Relaxed structures: I4/mmm In(001) on P4/mbm Hf3Si2(100)

9 cells of In(001) on 4 of Hf3Si2(100), with [010] along [01-2]; the film is strained by +3.9% and −0.4% in the plane and −3.4% along its normal. The learned potential PET-MAD placed the film on the substrate, for up to three pairs of terminations. DFT then relaxed up to 6 Å on each side of the interface, with the rest of the substrate held and the rest of the film rigid, and the same atoms of each slab alone.

The interface (Hf48In45Si32), relaxed in r2SCAN+rVV10:
125
Lattice="7.2888 6.9865 0 -7.2888 6.9865 0 0 0 38.4" pbc="T T F"
Si 0.001 2.727 7.311
Si -3.643 9.714 7.311
Si 0.001 9.714 7.311
Si 3.645 9.714 7.311
Hf -1.823 4.595 7.717
Hf 1.821 4.596 7.717
Hf -1.823 11.582 7.717
Hf 1.821 11.582 7.717
Hf -5.468 8.229 8.629
Hf -1.823 8.229 8.629
Hf 1.821 8.229 8.629
Hf 5.466 8.229 8.629
Si -3.645 6.122 8.963
Si 0 6.122 8.963
Si 3.644 6.122 8.963
Si 0 13.109 8.963
Hf -3.646 3.494 9.914
Hf -0.002 3.494 9.914
Hf 3.642 3.494 9.914
Hf -0.002 10.48 9.914
Si 0 0.864 10.706
Si -3.644 7.851 10.706
Si 0 7.851 10.706
Si 3.644 7.851 10.706
Hf -5.467 5.783 11.072
Hf -1.823 5.783 11.072
Hf 1.822 5.783 11.072
Hf 5.466 5.783 11.072
Hf -1.822 2.263 12.151
Hf 1.822 2.263 12.151
Hf -1.822 9.25 12.151
Hf 1.822 9.25 12.151
Si -3.644 4.357 12.487
Si 0 4.357 12.487
Si 3.644 4.357 12.487
Si 0 11.344 12.487
Hf 0 0 13.351
Hf -3.644 6.986 13.351
Hf 0 6.986 13.351
Hf 3.644 6.987 13.351
Si 0 2.629 14.215
Si -3.644 9.615 14.215
Si 0 9.615 14.215
Si 3.644 9.615 14.215
Hf -1.822 4.703 14.561
Hf 1.822 4.704 14.561
Hf -1.822 11.69 14.561
Hf 1.822 11.69 14.561
Hf -1.82 8.195 15.646
Hf 5.467 8.198 15.648
Hf -5.463 8.193 15.655
Hf 1.823 8.207 15.651
Si -3.643 6.114 15.986
Si -0.004 6.123 15.971
Si 3.65 6.123 15.973
Si 0.002 13.102 15.987
Hf -3.623 3.485 16.835
Hf -0.013 3.479 16.844
Hf -3.625 10.468 16.843
Hf -0.014 10.474 16.834
Si -0.025 0.848 17.745
Si -3.61 7.835 17.743
Si -0.014 7.859 17.749
Si 3.664 7.857 17.75
Hf 1.822 5.813 18.009
Hf -5.461 5.803 18.062
Hf -1.791 5.778 18.058
Hf 5.447 5.778 18.059
Hf 1.83 2.219 19.057
Hf 1.826 9.281 19.077
Hf -1.784 2.287 19.152
Hf -1.848 9.278 19.154
Si -3.608 4.339 19.374
Si 0.113 4.365 19.402
Si 3.543 4.366 19.395
Si -0.028 11.326 19.372
Hf -3.602 6.995 20.403
Hf 0.11 6.973 20.355
Hf 3.523 6.959 20.358
Hf 7.266 7.002 20.414
In 1.822 11.739 21.2
In -1.821 4.8 21.32
In -1.82 11.82 21.327
In 0.401 2.729 21.652
In -4.022 9.735 21.655
In 1.872 8.985 22.02
In 4.925 8.844 22.161
In -1.242 8.907 22.154
In 1.819 5.683 22.537
In -4.884 6.301 23.548
In -1.069 6.236 23.841
In 4.459 6.291 23.891
In -0.085 11.373 23.901
In -0.115 0.796 24.006
In -3.216 3.856 24.281
In -3.286 8.616 24.363
In 1.279 3.656 24.522
In 1.257 8.295 24.694
In 1.22 1.384 26.642
In -1.21 3.713 26.642
In 3.649 3.713 26.642
In -3.64 6.042 26.642
In 1.219 6.042 26.642
In 6.079 6.042 26.642
In -1.21 8.371 26.642
In 3.649 8.371 26.642
In 1.219 10.7 26.642
In -1.21 1.378 28.925
In -3.64 3.707 28.925
In 1.219 3.707 28.925
In -6.069 6.036 28.925
In -1.21 6.036 28.925
In 3.649 6.036 28.925
In -3.64 8.365 28.925
In 1.219 8.365 28.925
In -1.21 10.694 28.925
In 1.219 1.382 31.233
In -1.211 3.711 31.233
In 3.648 3.711 31.233
In -3.64 6.04 31.233
In 1.219 6.04 31.233
In 6.078 6.04 31.233
In -1.211 8.368 31.233
In 3.648 8.368 31.233
In 1.219 10.697 31.233

The strained slab of I4/mmm In(001) alone (In45), relaxed in r2SCAN+rVV10:
45
Lattice="7.2888 6.9865 0 -7.2888 6.9865 0 0 0 22.4" pbc="T T F"
In 1.451 1.483 6.377
In -0.979 3.812 6.377
In 3.88 3.812 6.377
In -3.409 6.141 6.377
In 1.451 6.141 6.377
In 6.31 6.141 6.377
In -0.979 8.47 6.377
In 3.88 8.47 6.377
In 1.451 10.799 6.377
In -0.978 1.483 8.816
In -3.408 3.812 8.816
In 1.452 3.812 8.816
In -5.837 6.141 8.816
In -0.978 6.141 8.816
In 3.881 6.141 8.816
In -3.408 8.47 8.816
In 1.452 8.47 8.816
In -0.978 10.799 8.816
In 1.453 1.483 11.199
In -0.977 3.812 11.199
In 3.883 3.812 11.199
In -3.406 6.14 11.199
In 1.453 6.14 11.199
In 6.312 6.14 11.199
In -0.977 8.469 11.199
In 3.883 8.469 11.199
In 1.453 10.798 11.199
In -0.977 1.477 13.482
In -3.406 3.806 13.482
In 1.453 3.806 13.482
In -5.836 6.134 13.482
In -0.977 6.134 13.482
In 3.882 6.135 13.482
In -3.406 8.463 13.482
In 1.453 8.463 13.482
In -0.977 10.792 13.482
In 1.452 1.48 15.79
In -0.977 3.809 15.79
In 3.882 3.809 15.79
In -3.407 6.138 15.79
In 1.452 6.138 15.79
In 6.311 6.138 15.79
In -0.977 8.467 15.79
In 3.882 8.467 15.79
In 1.452 10.796 15.79

The interface (Hf48In45Si32), relaxed in r2SCAN+rVV10:
125
Lattice="7.2888 6.9865 0 -7.2888 6.9865 0 0 0 38.4" pbc="T T F"
Hf -5.47 8.17 7.362
Hf -1.825 8.17 7.362
Hf 1.819 8.17 7.362
Hf 5.463 8.17 7.362
Si -3.647 6.174 7.602
Si -0.002 6.174 7.602
Si 3.642 6.174 7.602
Si -0.002 13.161 7.602
Hf -0.003 3.489 8.368
Hf -3.647 10.475 8.368
Hf -0.003 10.475 8.368
Hf 3.641 10.475 8.368
Si -0.002 0.877 9.318
Si -3.646 7.863 9.318
Si -0.002 7.863 9.318
Si 3.642 7.864 9.318
Hf -5.468 5.804 9.672
Hf -1.823 5.804 9.672
Hf 1.821 5.804 9.672
Hf 5.465 5.804 9.672
Hf -1.823 2.3 10.685
Hf 1.821 2.3 10.685
Hf -1.823 9.287 10.685
Hf 1.821 9.287 10.685
Si -3.645 4.351 11.045
Si -0.001 4.351 11.045
Si 3.644 4.351 11.045
Si -0.001 11.338 11.045
Hf -3.648 6.985 11.926
Hf -0.004 6.985 11.926
Hf 3.641 6.985 11.926
Hf 7.285 6.985 11.926
Si 0 2.629 12.768
Si -3.644 9.615 12.768
Si 0 9.615 12.768
Si 3.644 9.615 12.768
Hf -1.822 4.703 13.114
Hf 1.822 4.704 13.114
Hf -1.822 11.69 13.114
Hf 1.822 11.69 13.114
Hf -5.467 8.197 14.186
Hf -1.822 8.197 14.186
Hf 1.822 8.197 14.186
Hf 5.467 8.197 14.186
Si -3.644 6.122 14.532
Si 0 6.122 14.532
Si 3.644 6.122 14.532
Si 0 13.109 14.532
Hf -3.644 3.498 15.393
Hf -0.006 3.491 15.391
Hf -3.637 10.477 15.392
Hf 0.001 10.484 15.394
Si -0.009 0.849 16.274
Si -3.633 7.836 16.275
Si -0.008 7.844 16.265
Si 3.651 7.844 16.263
Hf -5.466 5.79 16.639
Hf -1.821 5.79 16.605
Hf 1.821 5.799 16.616
Hf 5.466 5.79 16.606
Hf 1.824 2.294 17.619
Hf 1.823 9.299 17.627
Hf -1.827 2.297 17.67
Hf -1.816 9.288 17.671
Si -3.625 4.372 18.009
Si -0.005 4.377 17.976
Si 3.649 4.379 17.978
Si -0.017 11.361 18.011
Hf 7.226 6.948 18.947
Hf 0.011 6.984 18.909
Hf 3.627 6.984 18.901
Hf -3.568 6.949 18.951
Si 0.069 2.617 19.652
Si -3.714 9.609 19.654
Si 0.115 9.665 19.717
Si 3.533 9.657 19.718
Hf -1.772 4.615 20.024
Hf 1.818 4.654 19.964
Hf -1.876 11.617 20.026
Hf 1.83 11.727 20.012
In 5.432 8.264 21.041
In -1.781 8.306 21.051
In -5.459 7.829 21.158
In 0.312 6.435 21.889
In 3.254 6.492 21.87
In -3.397 5.723 22.212
In 1.798 9.754 22.222
In -0.203 12.686 22.204
In 0.312 3.377 22.418
In 3.33 3.427 22.418
In -2.685 2.823 23.666
In -0.991 9.817 23.702
In -0.175 0.978 24.163
In 4.664 5.518 24.229
In -3.513 7.992 24.152
In -5.454 5.277 24.345
In -0.987 5.457 24.289
In 1.796 7.67 24.35
In -0.628 3.084 26.489
In -3.058 5.412 26.489
In 1.801 5.412 26.489
In -5.488 7.741 26.489
In -0.628 7.741 26.489
In 4.231 7.741 26.489
In -3.058 10.07 26.489
In 1.801 10.07 26.489
In -0.628 12.399 26.489
In -0.629 0.749 28.772
In -3.058 3.078 28.772
In 1.801 3.078 28.772
In -5.488 5.407 28.772
In -0.629 5.407 28.772
In 4.231 5.407 28.772
In -3.058 7.735 28.772
In 1.801 7.735 28.772
In -0.629 10.064 28.772
In -0.629 3.081 31.08
In -3.059 5.41 31.08
In 1.8 5.41 31.08
In -5.488 7.739 31.08
In -0.629 7.739 31.08
In 4.23 7.739 31.08
In -3.059 10.068 31.08
In 1.8 10.068 31.08
In -0.629 12.397 31.08

The interface (Hf48In45Si32), relaxed in r2SCAN+rVV10:
125
Lattice="7.2888 6.9865 0 -7.2888 6.9865 0 0 0 38.4" pbc="T T F"
Hf -0.001 0.05 7.192
Hf -3.645 7.037 7.192
Hf -0.001 7.037 7.192
Hf 3.643 7.037 7.192
Si -0.001 2.673 7.94
Si -3.645 9.66 7.94
Si -0.001 9.66 7.94
Si 3.644 9.66 7.94
Hf -1.824 4.725 8.326
Hf 1.821 4.725 8.326
Hf -1.824 11.711 8.326
Hf 1.821 11.711 8.326
Hf -5.466 8.195 9.368
Hf -1.822 8.195 9.368
Hf 1.822 8.195 9.368
Hf 5.467 8.195 9.368
Si -3.644 6.121 9.716
Si 0 6.121 9.716
Si 3.645 6.121 9.716
Si 0 13.108 9.716
Hf -3.645 3.501 10.577
Hf -0.001 3.501 10.577
Hf 3.643 3.501 10.577
Hf -0.001 10.488 10.577
Si 0.001 0.863 11.447
Si -3.644 7.85 11.447
Si 0 7.85 11.447
Si 3.645 7.85 11.447
Hf -5.467 5.775 11.793
Hf -1.823 5.775 11.793
Hf 1.822 5.775 11.793
Hf 5.466 5.775 11.793
Hf -1.822 2.283 12.852
Hf 1.822 2.283 12.852
Hf -1.822 9.269 12.852
Hf 1.822 9.269 12.852
Si -3.644 4.357 13.198
Si 0 4.357 13.198
Si 3.644 4.357 13.198
Si 0 11.344 13.198
Hf 0 0 14.062
Hf -3.644 6.986 14.062
Hf 0 6.986 14.062
Hf 3.644 6.987 14.062
Si 0 2.629 14.926
Si -3.644 9.615 14.926
Si 0 9.615 14.926
Si 3.644 9.615 14.926
Hf -1.814 4.709 15.284
Hf 1.823 4.713 15.282
Hf -1.829 11.697 15.282
Hf 1.82 11.694 15.29
Hf -5.465 8.184 16.336
Hf -1.806 8.191 16.337
Hf 5.449 8.198 16.343
Hf 1.82 8.2 16.364
Si -3.631 6.095 16.696
Si 0.003 6.133 16.693
Si 3.643 6.139 16.695
Si -0.018 13.086 16.696
Hf 0.005 3.482 17.554
Hf -3.637 10.471 17.554
Hf -0.008 10.462 17.568
Hf 3.636 10.462 17.569
Si -0.018 0.87 18.332
Si -3.619 7.852 18.327
Si -0.027 7.847 18.436
Si 3.655 7.859 18.441
Hf -5.474 5.753 18.747
Hf 1.826 5.806 18.744
Hf -1.78 5.736 18.777
Hf 5.415 5.751 18.785
Hf 1.839 2.201 19.744
Hf -1.779 2.329 19.786
Hf -1.878 9.314 19.804
Hf 1.792 9.216 19.884
Si -3.657 4.242 20.136
Si 0.125 4.301 20.127
Si 3.516 4.29 20.145
Si -0.001 11.226 20.13
In -0.03 0.032 20.965
In -3.637 6.988 20.969
In 1.864 6.435 21.697
In -1.601 5.062 22.02
In -1.998 12.019 22.014
In 3.858 8.975 22.231
In -0.365 8.882 22.308
In 1.77 11.575 22.259
In 0.504 2.622 22.372
In -3.695 9.471 22.593
In 3.854 6.503 24.205
In -5.191 7.06 24.198
In -1.244 1.685 24.372
In 1.668 4.432 24.427
In -0.699 6.767 24.444
In 1.752 9.053 24.449
In -3.212 4.41 24.451
In -0.468 11.492 24.547
In 1.855 2.187 26.714
In -0.574 4.516 26.714
In 4.285 4.516 26.714
In -3.004 6.844 26.714
In 1.855 6.845 26.714
In 6.714 6.845 26.714
In -0.575 9.173 26.714
In 4.285 9.173 26.714
In 1.855 11.502 26.714
In -0.575 2.181 28.997
In -3.004 4.51 28.997
In 1.855 4.51 28.997
In -5.434 6.838 28.997
In -0.575 6.838 28.997
In 4.285 6.838 28.997
In -3.004 9.167 28.997
In 1.855 9.167 28.997
In -0.575 11.496 28.997
In 1.854 2.184 31.305
In -0.575 4.513 31.305
In 4.284 4.513 31.305
In -3.005 6.842 31.305
In 1.854 6.842 31.305
In 6.713 6.842 31.305
In -0.575 9.171 31.305
In 4.284 9.171 31.305
In 1.854 11.5 31.305
